Relaxed structures from a DFT study of the fcc Al(111) / 7 atomic planes of Ta-terminated rock-salt TaN(111) / fcc Al(111) junction

They can include metastable forms and reference structures, such as a clean host or a free molecule. Learned potentials proposed many of the starting structures, and made any amorphous part.

The stack (Al155N39Ta52), relaxed in r2SCAN under constraints:
246
Lattice="11.2688 0 0 -5.6344 9.7591 0 0 0 44" pbc="T T F"
Al 0 1.627 6.5
Al 2.817 1.627 6.5
Al 5.634 1.627 6.5
Al 8.452 1.627 6.5
Al -1.409 4.066 6.5
Al 1.409 4.066 6.5
Al 4.226 4.066 6.5
Al 7.043 4.066 6.5
Al -2.817 6.506 6.5
Al 0 6.506 6.5
Al 2.817 6.506 6.5
Al 5.634 6.506 6.5
Al -4.226 8.946 6.5
Al -1.409 8.946 6.5
Al 1.409 8.946 6.5
Al 4.226 8.946 6.5
Al 1.409 0.813 8.811
Al 4.226 0.813 8.811
Al 7.043 0.813 8.811
Al 9.86 0.813 8.811
Al 0 3.253 8.811
Al 2.817 3.253 8.811
Al 5.634 3.253 8.811
Al 8.452 3.253 8.811
Al -1.409 5.693 8.811
Al 1.409 5.693 8.811
Al 4.226 5.693 8.811
Al 7.043 5.693 8.811
Al -2.817 8.133 8.811
Al 0 8.133 8.811
Al 2.817 8.133 8.811
Al 5.634 8.133 8.811
Al 5.64 0.02 11.124
Al 8.453 0.011 11.12
Al -1.404 2.438 11.128
Al 1.418 2.428 11.091
Al 4.236 2.469 11.092
Al 7.068 2.48 11.13
Al -0.027 4.887 11.121
Al 2.791 4.889 11.094
Al 5.645 4.911 11.127
Al -4.221 7.319 11.147
Al 1.369 7.331 11.119
Al 4.215 7.327 11.124
Al -5.62 9.735 11.118
Al -2.806 9.747 11.121
Al -2.817 4.898 11.153
Al -1.419 7.326 11.152
Al 0.024 1.583 13.391
Al 2.849 1.626 13.372
Al 5.664 1.688 13.394
Al 1.383 4.056 13.373
Al 4.216 4.11 13.372
Al 2.756 6.522 13.397
Al 8.498 1.626 13.503
Al -1.399 4.045 13.483
Al 7.05 4.096 13.52
Al -0.022 6.512 13.515
Al 5.605 6.523 13.493
Al -4.211 8.939 13.511
Al 4.189 8.916 13.492
Al -1.386 8.984 13.489
Al 1.395 9.013 13.495
Al -2.82 6.515 13.557
Al 2.804 3.251 15.622
Al 1.753 0.983 15.749
Al 1.414 5.33 15.741
Al -0.752 2.259 15.842
Al 5.29 3.516 15.753
Al 3.768 6.822 15.835
Al 5.529 0.689 15.861
Al 7.849 2.875 15.891
Al -1.472 5.344 15.885
Al 6.795 5.94 15.894
Al 0.592 7.815 15.861
Al -2.462 8.236 15.884
Al 5.621 8.801 15.864
Al 2.834 9.75 15.861
Ta 4.113 2.028 17.885
Ta 1.123 2.755 17.895
Ta 3.26 4.972 17.88
Ta -1.888 3.502 18.045
Ta 2.367 8.006 18.043
Ta -0.668 8.792 18.044
Ta 10.194 0.473 18.051
Ta 7.205 1.244 18.111
Ta 6.346 4.234 18.104
Ta 0.214 5.774 18.092
Ta -2.799 6.495 18.061
Ta 5.41 7.211 18.054
Ta -3.689 9.461 18.087
N 0.648 1.145 19.242
N 2.111 6.204 19.241
N 3.757 0.361 19.259
N 5.724 2.393 19.257
N 2.83 3.246 19.32
N -0.166 3.906 19.301
N 4.892 5.509 19.274
N 8.995 1.84 19.351
N 8.119 4.763 19.392
N -1.119 7.033 19.361
N -4.148 7.669 19.371
N 4.172 8.463 19.355
N 0.988 9.166 19.351
Ta 8.413 0.023 20.391
Ta 7.469 3.007 20.485
Ta 4.689 3.796 20.546
Ta 1.46 4.581 20.528
Ta 0.676 7.281 20.544
Ta -2.423 8.396 20.54
Ta 2.367 1.364 20.555
Ta 6.624 5.885 20.627
Ta -5.26 9.136 20.551
Ta 5.429 0.724 20.72
Ta -0.588 2.233 20.746
Ta -1.369 5.213 20.659
Ta 3.688 6.737 20.725
N -2.812 6.526 21.646
N 2.3 8.124 21.732
N 10.108 0.319 21.775
N 7.339 1.266 21.819
N 4.04 2.111 21.77
N 1.287 2.791 21.82
N 9.178 3.478 21.822
N 3.242 4.834 21.829
N 5.533 7.386 21.795
N -0.623 8.546 21.809
N 6.39 4.098 21.979
N 0.322 5.763 22.034
N -3.67 9.436 22.017
Ta 5.052 5.503 22.918
Ta 3.818 0.262 22.979
Ta 0.579 1.023 22.989
Ta -0.211 3.914 22.958
Ta 2.144 6.323 23.038
Ta 1.029 9.321 23.021
Ta 9.081 1.703 23.11
Ta 5.845 2.302 23.056
Ta 8.095 4.869 23.128
Ta -1.197 6.868 23.13
Ta 4.046 8.331 23.065
Ta -4.012 7.577 23.156
Ta 2.872 3.186 23.266
N 2.399 1.408 24.315
N 7.629 2.956 24.294
N 4.652 3.74 24.308
N 1.557 4.506 24.308
N 0.67 7.458 24.284
N -2.339 8.301 24.337
N 5.869 8.943 24.278
N 2.838 9.681 24.286
N 5.425 0.62 24.433
N -0.502 2.307 24.401
N -1.397 5.125 24.402
N 6.628 5.897 24.405
N 3.817 6.616 24.399
Ta 10.213 0.496 25.576
Ta 7.211 1.145 25.607
Ta 4.201 1.938 25.606
Ta -1.928 3.443 25.625
Ta 6.313 4.16 25.637
Ta 0.295 5.691 25.643
Ta -2.815 6.443 25.589
Ta 2.446 7.936 25.605
Ta -0.623 8.635 25.642
Ta -3.661 9.497 25.61
Ta 1.172 2.719 25.666
Ta 3.314 4.941 25.656
Ta 5.451 7.245 25.661
Al 3.708 0.151 27.75
Al 0.634 1.101 27.79
Al 8.942 1.728 27.791
Al 6.033 2.306 27.803
Al 3.128 3.197 27.824
Al -0.212 4.007 27.815
Al 8.038 4.644 27.81
Al 5.127 5.481 27.815
Al 2.039 6.14 27.817
Al -1.2 6.839 27.803
Al -4.15 7.805 27.784
Al 4.086 8.586 27.781
Al 1.078 9.062 27.782
Al 7.898 2.792 30.135
Al -1.859 5.212 30.135
Al 3.676 5.223 30.146
Al 5.138 7.619 30.141
Al 2.318 7.677 30.116
Al 9.331 0.299 30.179
Al 6.505 0.383 30.226
Al -0.523 2.695 30.168
Al 5.053 2.824 30.232
Al 0.918 5.201 30.19
Al 6.54 5.24 30.187
Al -0.445 7.682 30.236
Al 0.9 0.26 30.277
Al 3.716 0.344 30.345
Al 2.262 2.74 30.276
Al -3.256 7.643 30.251
Al -0.525 1.137 32.524
Al 7.953 1.155 32.517
Al -1.926 3.579 32.485
Al 0.87 3.587 32.538
Al 3.702 3.597 32.544
Al 6.536 3.587 32.512
Al -3.319 5.999 32.526
Al -0.514 6.013 32.527
Al 2.303 6.034 32.519
Al 5.114 6.01 32.52
Al 0.923 8.472 32.546
Al 3.722 8.454 32.517
Al 2.288 1.14 32.584
Al 5.14 1.165 32.567
Al -4.741 8.431 32.556
Al -1.906 8.449 32.577
Al 0.9 1.945 34.846
Al 3.717 1.945 34.846
Al 6.534 1.945 34.846
Al 9.352 1.945 34.846
Al -0.509 4.385 34.846
Al 2.309 4.385 34.846
Al 5.126 4.385 34.846
Al 7.943 4.385 34.846
Al -1.917 6.824 34.846
Al 0.9 6.824 34.846
Al 3.717 6.824 34.846
Al 6.534 6.824 34.846
Al -3.326 9.264 34.846
Al -0.509 9.264 34.846
Al 2.309 9.264 34.846
Al 5.126 9.264 34.846
Al 0.9 0.318 37.156
Al 3.717 0.318 37.156
Al 6.534 0.318 37.156
Al 9.352 0.318 37.156
Al -0.509 2.758 37.156
Al 2.309 2.758 37.156
Al 5.126 2.758 37.156
Al 7.943 2.758 37.156
Al -1.917 5.198 37.156
Al 0.9 5.198 37.156
Al 3.717 5.198 37.156
Al 6.534 5.198 37.156
Al -3.326 7.638 37.156
Al -0.509 7.638 37.156
Al 2.309 7.638 37.156
Al 5.126 7.638 37.156

The stack (Al155N39Ta52), relaxed in r2SCAN under constraints:
246
Lattice="11.2688 0 0 -5.6344 9.7591 0 0 0 44" pbc="T T F"
Al 0 1.627 6.5
Al 2.817 1.627 6.5
Al 5.634 1.627 6.5
Al 8.452 1.627 6.5
Al -1.409 4.066 6.5
Al 1.409 4.066 6.5
Al 4.226 4.066 6.5
Al 7.043 4.066 6.5
Al -2.817 6.506 6.5
Al 0 6.506 6.5
Al 2.817 6.506 6.5
Al 5.634 6.506 6.5
Al -4.226 8.946 6.5
Al -1.409 8.946 6.5
Al 1.409 8.946 6.5
Al 4.226 8.946 6.5
Al 1.409 0.813 8.811
Al 4.226 0.813 8.811
Al 7.043 0.813 8.811
Al 9.86 0.813 8.811
Al 0 3.253 8.811
Al 2.817 3.253 8.811
Al 5.634 3.253 8.811
Al 8.452 3.253 8.811
Al -1.409 5.693 8.811
Al 1.409 5.693 8.811
Al 4.226 5.693 8.811
Al 7.043 5.693 8.811
Al -2.817 8.133 8.811
Al 0 8.133 8.811
Al 2.817 8.133 8.811
Al 5.634 8.133 8.811
Al 0.002 0.004 11.141
Al 8.471 0.02 11.113
Al 1.392 2.443 11.129
Al 4.207 2.446 11.067
Al -1.398 2.461 11.14
Al 7.062 2.473 11.085
Al -2.814 4.899 11.144
Al 2.785 4.895 11.113
Al 5.621 4.909 11.108
Al -1.403 7.31 11.138
Al 1.402 7.322 11.134
Al 4.217 7.342 11.138
Al 7.031 7.32 11.137
Al -2.823 9.739 11.101
Al 0.011 9.755 11.082
Al -0.011 4.887 11.167
Al 5.643 1.656 13.306
Al 2.823 1.574 13.378
Al 8.429 1.687 13.44
Al 4.18 4.05 13.359
Al 6.974 4.134 13.414
Al -1.333 8.96 13.415
Al 1.474 8.989 13.429
Al -0.018 1.604 13.489
Al 1.391 4 13.478
Al -1.459 4.093 13.519
Al 0.047 6.513 13.523
Al 2.824 6.501 13.467
Al 5.586 6.531 13.506
Al -2.819 6.553 13.476
Al -4.216 8.935 13.513
Al 4.234 8.978 13.547
Al 4.939 4.472 15.838
Al 1.654 5.282 15.842
Al -1.384 5.912 15.842
Al 3.904 7.404 15.85
Al 0.657 8.117 15.846
Al 0.305 0.076 15.877
Al 8.559 0.569 15.876
Al 5.518 1.392 15.889
Al 2.447 2.388 15.862
Al -0.512 2.98 15.881
Al 7.868 3.577 15.868
Al 6.995 6.699 15.851
Al -2.303 9.045 15.862
Ta 6.855 0.144 18.007
Ta 3.801 1.011 18.029
Ta 6.029 3.197 18.023
Ta 3.008 3.98 18.006
Ta -0.096 4.715 18.019
Ta -3.105 5.424 18.038
Ta 5.158 6.2 18.017
Ta 2.131 6.949 18.016
Ta -3.965 8.501 17.989
Ta 4.287 9.189 18.045
Ta 0.782 1.761 18.08
Ta 9.03 2.399 18.076
Ta -0.96 7.707 18.051
N 1.289 3.586 19.243
N 5.642 7.894 19.246
N 7.193 1.881 19.255
N 3.377 5.771 19.343
N 0.445 6.4 19.279
N -2.788 7.183 19.27
N -0.514 9.57 19.267
N 2.094 0.412 19.373
N 10.35 1.165 19.375
N 4.257 2.671 19.35
N -1.764 4.212 19.377
N 6.504 4.944 19.352
N 2.518 8.725 19.374
Ta 4.707 4.471 20.382
Ta -1.331 6.125 20.54
Ta 0.631 8.175 20.523
Ta -2.106 8.82 20.532
Ta 8.548 0.85 20.6
Ta 2.382 2.271 20.607
Ta -0.333 2.938 20.602
Ta 7.765 3.511 20.613
Ta 3.975 7.535 20.629
Ta -5.349 9.563 20.61
Ta 5.606 1.434 20.725
Ta 1.644 5.159 20.705
Ta 6.836 6.75 20.702
N 3.735 0.938 21.648
N -3.075 5.379 21.633
N 2.125 7.024 21.628
N 6.929 0.046 21.847
N 5.923 3.324 21.837
N 3.129 3.971 21.833
N 0.761 1.502 21.902
N 9.245 2.497 21.915
N -0.21 4.766 21.851
N 5.095 6.041 21.859
N -3.843 8.56 21.864
N 4.148 9.347 21.899
N -0.918 7.715 22.045
Ta 7.337 1.956 22.916
Ta 1.24 3.434 22.893
Ta 5.555 7.951 22.916
Ta 2.271 0.53 23.148
Ta 4.277 2.569 23.088
Ta -1.953 4.319 23.129
Ta 6.57 4.996 23.129
Ta 3.302 5.781 23.094
Ta 0.529 6.453 23.079
Ta -2.747 7.082 23.06
Ta 2.55 8.503 23.116
Ta -0.532 9.612 23.061
Ta 10.357 1.193 23.27
N 8.569 0.654 24.319
N -0.507 2.993 24.306
N 4.695 4.463 24.272
N 1.624 5.081 24.35
N 0.781 8.292 24.339
N -2.22 8.88 24.348
N -5.215 9.635 24.326
N 5.722 1.468 24.37
N 2.515 2.315 24.354
N 7.758 3.557 24.391
N -1.285 6.005 24.351
N 6.82 6.819 24.376
N 3.93 7.509 24.392
Ta 3.898 0.998 25.578
Ta 0.849 1.699 25.59
Ta 5.981 3.248 25.597
Ta 2.98 3.977 25.645
Ta -0.101 4.632 25.63
Ta -3.134 5.441 25.573
Ta 5.132 6.225 25.619
Ta 2.116 6.883 25.574
Ta 6.941 0.195 25.712
Ta 9.045 2.405 25.709
Ta -0.886 7.706 25.674
Ta -3.947 8.504 25.693
Ta 4.309 9.239 25.714
Al 5.236 0.067 27.848
Al 2.548 0.333 27.833
Al 4.272 2.836 27.792
Al 1.261 3.355 27.79
Al -1.821 4.232 27.792
Al 6.436 5.164 27.779
Al 3.311 5.716 27.789
Al 0.091 6.163 27.841
Al -2.654 7.15 27.828
Al 5.524 7.744 27.85
Al -0.042 0.727 27.934
Al 7.151 2.599 27.892
Al 1.773 8.176 27.895
Al 8.698 0.609 27.988
Al 2.92 3.902 30.12
Al 4.337 1.432 30.17
Al 1.539 1.469 30.165
Al 0.081 3.904 30.186
Al 5.723 3.888 30.159
Al 8.498 3.874 30.245
Al -1.353 6.284 30.187
Al 1.53 6.324 30.158
Al 4.352 6.353 30.204
Al 7.133 6.363 30.168
Al -2.667 8.746 30.22
Al 0.111 8.705 30.246
Al 7.134 1.406 30.264
Al 9.985 1.48 30.261
Al 2.955 8.758 30.267
Al 5.778 8.801 30.284
Al 0.119 2.275 32.542
Al 2.93 2.269 32.52
Al 5.722 2.252 32.531
Al -1.316 4.689 32.544
Al 1.523 4.692 32.514
Al 4.324 4.692 32.519
Al 7.12 4.698 32.546
Al 0.123 7.107 32.548
Al 2.939 7.122 32.549
Al 5.751 7.142 32.548
Al -4.093 9.61 32.548
Al -1.288 9.579 32.536
Al 8.54 2.251 32.556
Al -2.708 7.131 32.554
Al 1.527 9.554 32.552
Al 4.343 9.595 32.561
Al 0.111 0.621 34.855
Al 2.928 0.621 34.855
Al 5.745 0.621 34.855
Al 8.563 0.621 34.855
Al -1.298 3.061 34.855
Al 1.52 3.061 34.855
Al 4.337 3.061 34.855
Al 7.154 3.061 34.855
Al -2.706 5.501 34.855
Al 0.111 5.501 34.855
Al 2.928 5.501 34.855
Al 5.745 5.501 34.855
Al -4.115 7.941 34.855
Al -1.297 7.941 34.855
Al 1.52 7.941 34.855
Al 4.337 7.941 34.855
Al 1.52 1.434 37.166
Al 4.337 1.434 37.166
Al 7.154 1.434 37.166
Al 9.971 1.434 37.166
Al 0.111 3.874 37.166
Al 2.928 3.874 37.166
Al 5.745 3.874 37.166
Al 8.563 3.874 37.166
Al -1.297 6.314 37.166
Al 1.52 6.314 37.166
Al 4.337 6.314 37.166
Al 7.154 6.314 37.166
Al -2.706 8.754 37.166
Al 0.111 8.754 37.166
Al 2.928 8.754 37.166
Al 5.746 8.754 37.166

The stack (Al157N39Ta52), relaxed in r2SCAN under constraints:
248
Lattice="11.2688 0 0 -5.6344 9.7591 0 0 0 44" pbc="T T F"
Al 0 1.627 6.5
Al 2.817 1.627 6.5
Al 5.634 1.627 6.5
Al 8.452 1.627 6.5
Al -1.409 4.066 6.5
Al 1.409 4.066 6.5
Al 4.226 4.066 6.5
Al 7.043 4.066 6.5
Al -2.817 6.506 6.5
Al 0 6.506 6.5
Al 2.817 6.506 6.5
Al 5.634 6.506 6.5
Al -4.226 8.946 6.5
Al -1.409 8.946 6.5
Al 1.409 8.946 6.5
Al 4.226 8.946 6.5
Al 1.409 0.813 8.811
Al 4.226 0.813 8.811
Al 7.043 0.813 8.811
Al 9.86 0.813 8.811
Al 0 3.253 8.811
Al 2.817 3.253 8.811
Al 5.634 3.253 8.811
Al 8.452 3.253 8.811
Al -1.409 5.693 8.811
Al 1.409 5.693 8.811
Al 4.226 5.693 8.811
Al 7.043 5.693 8.811
Al -2.817 8.133 8.811
Al 0 8.133 8.811
Al 2.817 8.133 8.811
Al 5.634 8.133 8.811
Al 0.016 0.004 11.102
Al 2.839 0.008 11.128
Al 5.634 0.007 11.138
Al 8.439 0 11.102
Al -1.409 2.464 11.103
Al 1.433 2.457 11.113
Al 7.015 2.471 11.111
Al -2.821 4.9 11.138
Al 0.002 4.883 11.146
Al -4.219 7.317 11.128
Al -1.408 7.326 11.138
Al 1.402 7.313 11.128
Al 4.218 7.301 11.099
Al 4.229 2.445 11.163
Al 2.816 4.876 11.161
Al 5.627 4.889 11.157
Al 0.008 1.7 13.368
Al 8.383 1.657 13.355
Al 4.258 8.924 13.361
Al -4.201 8.966 13.423
Al 5.607 1.577 13.509
Al 2.779 1.651 13.523
Al -1.434 4.11 13.482
Al 1.392 4.115 13.532
Al 4.237 4.057 13.52
Al 7.05 4.055 13.52
Al -2.798 6.517 13.49
Al 0.001 6.53 13.479
Al 2.86 6.522 13.497
Al 5.689 6.519 13.489
Al -1.433 8.933 13.491
Al 1.41 8.918 13.451
Al 9.793 0.867 15.372
Al 7.108 0.464 15.796
Al 4.162 0.791 15.838
Al 1.238 1.205 15.803
Al 5.53 3.061 15.848
Al -0.326 3.35 15.84
Al 4.404 5.642 15.813
Al 1.521 5.653 15.811
Al 7.006 5.846 15.838
Al 3.215 8.049 15.763
Al 5.845 8.522 15.763
Al 8.169 3.043 15.865
Al 2.797 3.35 15.896
Al -1.586 5.661 15.912
Al 0.16 7.921 15.869
Al -2.711 8.23 15.893
Ta 10.07 0.767 18.025
Ta 5.11 7.43 18.043
Ta 6.989 1.648 18.141
Ta 0.986 2.937 18.127
Ta 6.073 4.57 18.074
Ta 3.01 5.245 18.117
Ta 0.043 6.002 18.1
Ta -0.84 9.05 18.12
Ta -3.835 9.658 18.083
Ta 3.972 2.269 18.158
Ta -2.025 3.802 18.2
Ta -3.004 6.712 18.18
Ta 2.091 8.288 18.153
N -4.434 8.04 19.34
N 4.026 8.844 19.286
N 3.426 0.446 19.45
N 0.524 1.209 19.441
N 8.656 1.911 19.419
N 5.726 2.879 19.418
N 2.644 3.599 19.424
N 7.745 4.88 19.398
N 1.733 6.454 19.448
N -1.189 7.308 19.438
N 0.857 9.572 19.424
N -0.257 4.33 19.454
N 4.801 5.708 19.48
Ta -0.876 2.527 20.467
Ta 5.182 1.109 20.573
Ta -1.799 5.551 20.567
Ta 6.668 6.324 20.633
Ta 3.482 7.111 20.552
Ta 8.26 0.024 20.657
Ta 2.338 1.883 20.688
Ta -2.698 8.383 20.7
Ta 7.408 3.216 20.84
Ta 4.354 3.876 20.751
Ta 0.556 7.773 20.79
Ta 5.646 9.268 20.801
Ta 1.38 4.755 20.869
N -0.896 9.06 21.743
N 9.894 0.878 21.822
N 1.868 0.105 21.892
N 6.959 1.301 21.915
N 0.811 2.838 21.901
N -1.95 3.794 21.881
N 6.076 4.632 21.885
N 3.246 5.339 21.886
N -0.114 6.005 21.908
N 5.215 7.334 21.93
N 3.99 2.079 22.093
N -2.913 6.582 22.066
N 2.334 8.151 22.097
Ta 2.641 3.476 23.044
Ta -4.245 7.994 23.001
Ta 8.652 2.078 23.115
Ta 5.776 2.765 23.092
Ta 1.753 6.34 23.103
Ta 4.104 8.829 23.119
Ta 0.827 9.31 23.148
Ta 0.381 1.06 23.151
Ta -0.244 4.218 23.204
Ta 7.843 4.786 23.197
Ta -1.199 7.372 23.213
Ta 3.59 0.287 23.287
Ta 4.809 5.629 23.344
N 8.272 0.168 24.365
N 5.309 0.969 24.411
N 2.216 1.675 24.366
N -0.795 2.423 24.38
N 4.367 3.844 24.446
N -1.665 5.485 24.39
N 6.572 6.221 24.396
N 3.526 6.975 24.399
N 7.362 3.057 24.544
N 1.465 4.709 24.493
N 0.557 7.606 24.492
N -2.672 8.342 24.51
N 5.762 9.086 24.479
Ta 10.046 0.676 25.681
Ta 3.97 2.164 25.723
Ta 0.936 2.96 25.689
Ta 9.164 3.637 25.668
Ta 6.156 4.407 25.703
Ta 0.04 5.911 25.733
Ta -3.024 6.627 25.735
Ta 2.251 8.152 25.738
Ta -0.848 8.895 25.696
Ta -3.857 9.709 25.725
Ta 7.001 1.319 25.766
Ta 3.141 5.174 25.757
Ta 5.251 7.435 25.765
Al 3.46 0.389 27.861
Al 0.446 1.356 27.873
Al 8.779 1.936 27.877
Al 5.808 2.568 27.894
Al 2.77 3.444 27.878
Al -0.398 4.221 27.886
Al 7.903 4.803 27.907
Al 5.017 5.653 27.916
Al 1.819 6.366 27.905
Al -1.374 7.095 27.906
Al -4.333 8.025 27.905
Al 3.927 8.764 27.903
Al 0.81 9.212 27.909
Al -1.857 5.39 30.218
Al 5.161 7.819 30.231
Al 2.362 7.855 30.225
Al 0.938 0.452 30.335
Al 9.365 0.499 30.266
Al 6.565 0.559 30.341
Al -0.503 2.884 30.259
Al 7.919 2.984 30.256
Al 0.936 5.358 30.288
Al 3.698 5.399 30.267
Al 6.544 5.43 30.281
Al -3.228 7.838 30.317
Al -0.4 7.863 30.295
Al 3.772 0.521 30.44
Al 2.307 2.911 30.398
Al 5.104 2.997 30.394
Al -0.483 1.32 32.618
Al 7.994 1.338 32.635
Al -1.889 3.765 32.58
Al 0.902 3.766 32.635
Al 6.578 3.781 32.622
Al -3.29 6.19 32.612
Al -0.483 6.2 32.607
Al 2.328 6.219 32.621
Al 5.149 6.202 32.613
Al -4.708 8.618 32.641
Al 0.945 8.648 32.639
Al 3.754 8.64 32.613
Al 2.322 1.311 32.677
Al 5.174 1.342 32.682
Al 3.729 3.785 32.665
Al -1.873 8.623 32.66
Al 0.933 2.13 34.942
Al 3.75 2.13 34.942
Al 6.567 2.13 34.942
Al 9.384 2.13 34.942
Al -0.476 4.57 34.942
Al 2.341 4.57 34.942
Al 5.159 4.57 34.942
Al 7.976 4.57 34.942
Al -1.884 7.01 34.942
Al 0.933 7.01 34.942
Al 3.75 7.01 34.942
Al 6.567 7.01 34.942
Al -3.293 9.45 34.942
Al -0.476 9.45 34.942
Al 2.341 9.45 34.942
Al 5.159 9.45 34.942
Al 0.933 0.504 37.253
Al 3.75 0.504 37.253
Al 6.567 0.504 37.253
Al 9.384 0.504 37.253
Al -0.476 2.943 37.253
Al 2.341 2.943 37.253
Al 5.159 2.943 37.253
Al 7.976 2.943 37.253
Al -1.884 5.383 37.253
Al 0.933 5.383 37.253
Al 3.75 5.383 37.253
Al 6.567 5.383 37.253
Al -3.293 7.823 37.253
Al -0.476 7.823 37.253
Al 2.341 7.823 37.253
Al 5.159 7.823 37.253
